Relaxed structures: P42/mnm ZnF2(101) on R-3m MgB9N(0001)

2 cells of ZnF2(101) on 2 of MgB9N(0001), with [10-1] along [1-210]; the film is strained by +1.3% and −2.8% in the plane and +0.9% along its normal. The learned potential PET-MAD placed the film on the substrate, for up to three pairs of terminations. DFT then relaxed up to 6 Å on each side of the interface, with the rest of the substrate held and the rest of the film rigid, and the same atoms of each slab alone.

The interface (108 B, 56 F, 12 Mg, 12 N and 28 Zn atoms), relaxed in r2SCAN+rVV10:
216
Lattice="5.4759 0 0 0 9.4845 0 0 0 51.2" pbc="T T F"
Mg 5.45 0.011 6.834
Mg 2.712 4.754 6.834
B 2.739 0.655 6.943
B 1.937 2.05 6.942
B 3.545 2.05 6.93
B 0.001 5.397 6.943
B 0.807 6.793 6.93
B 4.675 6.793 6.942
B 0.871 2.66 8.083
B 4.604 2.657 8.081
B 0 4.17 8.081
B 1.866 7.399 8.081
B 3.608 7.402 8.083
B 2.738 8.912 8.081
N 0.001 0 8.898
N 2.739 4.742 8.898
B 0.001 1.488 9.169
B 1.45 3.998 9.17
B 4.028 3.998 9.168
B 2.739 6.231 9.169
B 1.29 8.74 9.168
B 4.188 8.74 9.17
B 2.738 0.099 9.782
B 1.456 2.321 9.781
B 4.023 2.322 9.782
B 0 4.841 9.782
B 1.285 7.064 9.782
B 4.194 7.063 9.781
N 2.739 1.581 10.129
N 0.001 6.323 10.129
B 0.001 2.143 10.832
B 0.884 3.672 10.832
B 4.594 3.671 10.832
B 2.739 6.886 10.832
B 1.856 8.414 10.832
B 3.622 8.414 10.832
B 0 1.006 12.081
B 1.867 4.239 12.081
B 3.609 4.239 12.081
B 2.738 5.748 12.081
B 0.871 8.981 12.081
B 4.604 8.981 12.081
Mg 2.738 1.581 12.222
Mg 0 6.323 12.222
Mg 0 3.162 13.383
Mg 2.738 7.904 13.383
B 0.871 0.503 13.525
B 4.604 0.503 13.525
B 2.738 3.736 13.525
B 1.867 5.245 13.525
B 3.609 5.245 13.525
B 0 8.478 13.525
B 1.853 1.07 14.78
B 3.623 1.07 14.78
B 2.738 2.603 14.78
B 0.885 5.812 14.78
B 4.591 5.812 14.78
B 0 7.345 14.78
N 0 3.162 15.469
N 2.738 7.904 15.469
B 1.283 2.421 15.809
B 4.193 2.421 15.809
B 0 4.643 15.809
B 1.455 7.163 15.809
B 4.021 7.163 15.809
B 2.738 9.385 15.809
B 1.283 0.741 16.451
B 4.193 0.741 16.451
B 2.738 3.26 16.451
B 1.455 5.483 16.451
B 4.021 5.483 16.451
B 0 8.003 16.451
N 0 0 16.791
N 2.738 4.742 16.791
B 2.738 0.559 17.481
B 1.853 2.092 17.481
B 3.623 2.092 17.481
B 0 5.301 17.481
B 0.885 6.834 17.481
B 4.591 6.834 17.481
B 0.871 2.658 18.735
B 4.604 2.658 18.735
B 0 4.168 18.735
B 1.867 7.401 18.735
B 3.609 7.401 18.735
B 2.738 8.91 18.735
Mg 0 0 18.877
Mg 2.738 4.742 18.877
Mg 2.738 1.581 20.038
Mg 0 6.323 20.038
B 0 2.155 20.179
B 0.871 3.665 20.179
B 4.604 3.665 20.179
B 2.738 6.898 20.179
B 1.867 8.407 20.179
B 3.609 8.407 20.179
B 5.474 1.019 21.434
B 1.86 4.222 21.428
B 3.622 4.232 21.421
B 2.741 5.76 21.434
B 0.881 8.971 21.435
B 4.591 8.97 21.439
N 2.739 1.574 22.115
N 0.005 6.317 22.136
B 2.747 3.055 22.444
B 1.451 0.841 22.451
B 4.021 0.834 22.469
B 1.287 5.573 22.479
B 4.198 5.575 22.467
B 5.471 7.803 22.485
B 5.47 1.684 23.118
B 1.293 3.879 23.094
B 4.197 3.901 23.072
B 2.749 6.414 23.087
B 1.45 8.633 23.105
B 4.018 8.642 23.111
N 0.005 3.162 23.401
N 2.735 7.893 23.4
B 0.873 0.512 24.142
B 2.763 3.69 24.13
B 4.547 0.522 24.155
B 1.858 5.229 24.167
B 3.643 5.258 24.178
B 5.454 8.462 24.183
B 2.162 0.749 25.115
B 0.776 5.913 25.265
B 2.84 2.576 25.391
Mg 5.249 3.686 25.391
Mg 2.751 7.39 25.423
B 4.62 5.878 25.487
B 0.02 7.388 25.489
B 3.604 1.061 25.561
F 2.305 3.106 26.618
F 0.018 8.12 26.907
F 5.343 3.045 27.213
F 2.68 7.463 27.355
Zn 4.222 1.13 27.514
Zn 4.186 5.945 27.532
Zn 1.449 8.703 28.144
Zn 1.265 3.918 28.234
F 0.295 0.696 28.665
F 2.981 4.821 28.686
F 0.28 5.472 28.778
F 3.012 0.275 28.857
F 4.247 7.266 29.729
F 4.366 2.584 29.77
F 1.617 2.909 29.837
F 1.475 7.819 29.895
Zn 0.344 1.559 30.604
Zn 3.198 3.934 30.595
Zn 0.31 6.367 30.61
Zn 3.167 8.66 30.605
F 2.008 5.381 31.337
F 4.773 0.086 31.393
F 1.995 0.624 31.394
F 4.765 4.867 31.415
F 0.494 2.458 32.428
F 3.227 3.006 32.427
F 0.494 7.201 32.428
F 3.227 7.748 32.427
Zn 2.109 1.545 33.217
Zn 4.846 3.918 33.219
Zn 2.109 6.287 33.217
Zn 4.846 8.66 33.219
F 0.987 0.09 34.013
F 3.722 0.634 34.009
F 0.987 4.833 34.013
F 3.722 5.376 34.009
F 2.187 2.458 35.054
F 4.92 3.006 35.053
F 2.187 7.201 35.054
F 4.92 7.748 35.053
Zn 3.802 1.545 35.843
Zn 1.063 3.918 35.845
Zn 3.802 6.287 35.843
Zn 1.063 8.66 35.845
F 2.679 0.09 36.639
F 5.415 0.634 36.635
F 2.679 4.833 36.639
F 5.415 5.376 36.635
F 3.879 2.458 37.68
F 1.136 3.006 37.679
F 3.879 7.201 37.68
F 1.136 7.748 37.679
Zn 0.018 1.545 38.47
Zn 2.755 3.918 38.471
Zn 0.018 6.287 38.47
Zn 2.755 8.66 38.471
F 4.372 0.09 39.266
F 1.631 0.634 39.262
F 4.372 4.833 39.266
F 1.631 5.376 39.262
F 0.08 2.439 40.315
F 2.813 3.027 40.314
F 0.08 7.182 40.315
F 2.813 7.769 40.314
Zn 1.711 1.575 41.104
Zn 4.448 3.887 41.103
Zn 1.711 6.318 41.104
Zn 4.448 8.629 41.103
F 0.628 0.053 41.793
F 3.367 0.666 41.797
F 0.628 4.796 41.793
F 3.367 5.408 41.797
F 1.825 2.439 42.996
F 4.564 3.022 42.995
F 1.825 7.181 42.996
F 4.564 7.764 42.995
Zn 3.484 1.41 43.66
Zn 0.746 4.05 43.658
Zn 3.484 6.152 43.66
Zn 0.746 8.792 43.658
F 2.316 0.065 44.441
F 5.055 0.655 44.441
F 2.316 4.807 44.441
F 5.055 5.398 44.441

The slab of R-3m MgB9N(0001) alone (108 B, 12 Mg and 12 N atoms), relaxed in r2SCAN+rVV10:
132
Lattice="5.4759 0 0 0 9.4845 0 0 0 32" pbc="T T F"
Mg 5.45 0.011 6.716
Mg 2.712 4.754 6.716
B 2.739 0.655 6.825
B 1.937 2.05 6.824
B 3.545 2.05 6.812
B 0.001 5.397 6.825
B 0.807 6.793 6.812
B 4.675 6.793 6.824
B 0.871 2.66 7.965
B 4.604 2.657 7.964
B 0 4.17 7.964
B 1.866 7.399 7.964
B 3.608 7.402 7.965
B 2.738 8.912 7.964
N 0.001 0 8.781
N 2.739 4.742 8.781
B 0.001 1.488 9.052
B 1.45 3.998 9.053
B 4.028 3.998 9.05
B 2.739 6.231 9.052
B 1.29 8.74 9.05
B 4.188 8.74 9.053
B 2.738 0.099 9.664
B 1.456 2.321 9.664
B 4.023 2.322 9.664
B 0 4.841 9.664
B 1.285 7.064 9.664
B 4.194 7.063 9.664
N 2.739 1.581 10.012
N 0.001 6.323 10.012
B 0.001 2.143 10.714
B 0.884 3.672 10.714
B 4.594 3.671 10.714
B 2.739 6.886 10.714
B 1.856 8.414 10.714
B 3.622 8.414 10.714
B 0 1.006 11.963
B 1.867 4.239 11.963
B 3.609 4.239 11.963
B 2.738 5.748 11.963
B 0.871 8.981 11.963
B 4.604 8.981 11.963
Mg 2.738 1.581 12.105
Mg 0 6.323 12.105
Mg 0 3.162 13.266
Mg 2.738 7.904 13.266
B 0.871 0.503 13.407
B 4.604 0.503 13.407
B 2.738 3.736 13.407
B 1.867 5.245 13.407
B 3.609 5.245 13.407
B 0 8.478 13.407
B 1.853 1.07 14.662
B 3.623 1.07 14.662
B 2.738 2.603 14.662
B 0.885 5.812 14.662
B 4.591 5.812 14.662
B 0 7.345 14.662
N 0 3.162 15.351
N 2.738 7.904 15.351
B 1.283 2.421 15.691
B 4.193 2.421 15.691
B 0 4.643 15.691
B 1.455 7.163 15.691
B 4.021 7.163 15.691
B 2.738 9.385 15.691
B 1.283 0.741 16.334
B 4.193 0.741 16.334
B 2.738 3.26 16.334
B 1.455 5.483 16.334
B 4.021 5.483 16.334
B 0 8.003 16.334
N 0 0 16.674
N 2.738 4.742 16.674
B 2.738 0.559 17.363
B 1.853 2.092 17.363
B 3.623 2.092 17.363
B 0 5.301 17.363
B 0.885 6.834 17.363
B 4.591 6.834 17.363
B 0.871 2.658 18.618
B 4.604 2.658 18.618
B 0 4.168 18.618
B 1.867 7.401 18.618
B 3.609 7.401 18.618
B 2.738 8.91 18.618
Mg 0 0 18.759
Mg 2.738 4.742 18.759
Mg 2.738 1.581 19.92
Mg 0 6.323 19.92
B 0 2.155 20.062
B 0.871 3.665 20.062
B 4.604 3.665 20.062
B 2.738 6.898 20.062
B 1.867 8.407 20.062
B 3.609 8.407 20.062
B 0.005 1.023 21.316
B 1.856 4.23 21.321
B 3.623 4.229 21.325
B 2.737 5.76 21.314
B 0.885 8.979 21.306
B 4.596 8.98 21.299
N 2.739 1.582 22.025
N 5.472 6.322 21.996
B 4.024 0.844 22.349
B 1.284 5.586 22.334
B 4.187 5.582 22.346
B 0.002 7.805 22.314
B 1.456 0.834 22.364
B 2.744 3.066 22.372
B 4.015 8.648 22.942
B 0.004 1.673 22.976
B 1.286 3.901 23
B 4.196 3.904 23.006
B 2.728 6.429 22.989
B 1.45 8.633 22.971
N 0.005 3.155 23.3
N 2.735 7.908 23.273
B 4.596 0.509 24.046
B 1.838 5.267 24.037
B 3.64 5.279 24.029
B 5.465 8.443 24.001
B 0.888 0.478 24.067
B 2.752 3.74 24.08
B 0.545 5.582 25.023
B 5.147 7.162 24.985
B 1.94 1.103 25.245
B 3.568 1.149 25.241
B 2.724 2.521 25.222
Mg 5.475 2.678 25.34
Mg 3.014 8.395 25.267
B 4.557 5.825 25.462

The strained slab of P42/mnm ZnF2(101) alone (56 F and 28 Zn atoms), relaxed in r2SCAN+rVV10:
84
Lattice="5.4759 0 0 0 9.4845 0 0 0 30.24" pbc="T T F"
F 2.595 2.272 6.525
F 5.332 2.862 6.528
F 2.594 7.015 6.524
F 5.33 7.607 6.527
Zn 4.165 1.515 7.308
Zn 1.429 3.619 7.305
Zn 4.165 6.259 7.307
Zn 1.428 8.362 7.304
F 0.348 0.486 7.971
F 3.091 4.647 7.969
F 0.349 5.229 7.969
F 3.09 9.389 7.969
F 4.286 2.262 9.173
F 1.55 2.869 9.168
F 4.285 7.003 9.172
F 1.545 7.613 9.168
Zn 0.464 1.352 9.861
Zn 3.201 3.782 9.862
Zn 0.463 6.093 9.862
Zn 3.201 8.524 9.861
F 2.098 0.488 10.647
F 4.836 4.643 10.65
F 2.098 5.231 10.648
F 4.837 9.383 10.648
F 0.543 2.292 11.702
F 3.276 2.84 11.701
F 0.543 7.034 11.702
F 3.276 7.582 11.701
Zn 2.159 1.379 12.492
Zn 4.896 3.752 12.493
Zn 2.159 6.121 12.492
Zn 4.896 8.494 12.493
F 3.771 0.467 13.284
F 1.036 4.666 13.288
F 3.771 5.21 13.284
F 1.036 9.409 13.288
F 2.236 2.292 14.328
F 4.969 2.84 14.328
F 2.236 7.034 14.328
F 4.969 7.582 14.328
Zn 3.851 1.379 15.118
Zn 1.112 3.752 15.119
Zn 3.851 6.121 15.118
Zn 1.112 8.494 15.119
F 5.464 0.467 15.91
F 2.728 4.666 15.914
F 5.464 5.21 15.91
F 2.728 9.409 15.914
F 3.928 2.292 16.954
F 1.185 2.84 16.954
F 3.928 7.034 16.954
F 1.185 7.582 16.954
Zn 0.067 1.379 17.744
Zn 2.805 3.752 17.746
Zn 0.067 6.121 17.744
Zn 2.805 8.494 17.746
F 1.68 0.467 18.536
F 4.421 4.666 18.54
F 1.68 5.21 18.536
F 4.421 9.409 18.54
F 0.13 2.273 19.59
F 2.862 2.861 19.589
F 0.13 7.015 19.59
F 2.862 7.603 19.589
Zn 1.76 1.409 20.378
Zn 4.497 3.721 20.377
Zn 1.76 6.151 20.378
Zn 4.497 8.463 20.377
F 3.416 0.499 21.071
F 0.677 4.629 21.068
F 3.416 5.242 21.071
F 0.677 9.372 21.068
F 1.874 2.273 22.271
F 4.613 2.855 22.27
F 1.874 7.015 22.271
F 4.613 7.598 22.27
Zn 3.533 1.244 22.935
Zn 0.795 3.884 22.933
Zn 3.533 5.986 22.935
Zn 0.795 8.626 22.933
F 5.105 0.489 23.716
F 2.365 4.641 23.715
F 5.105 5.231 23.716
F 2.365 9.383 23.715
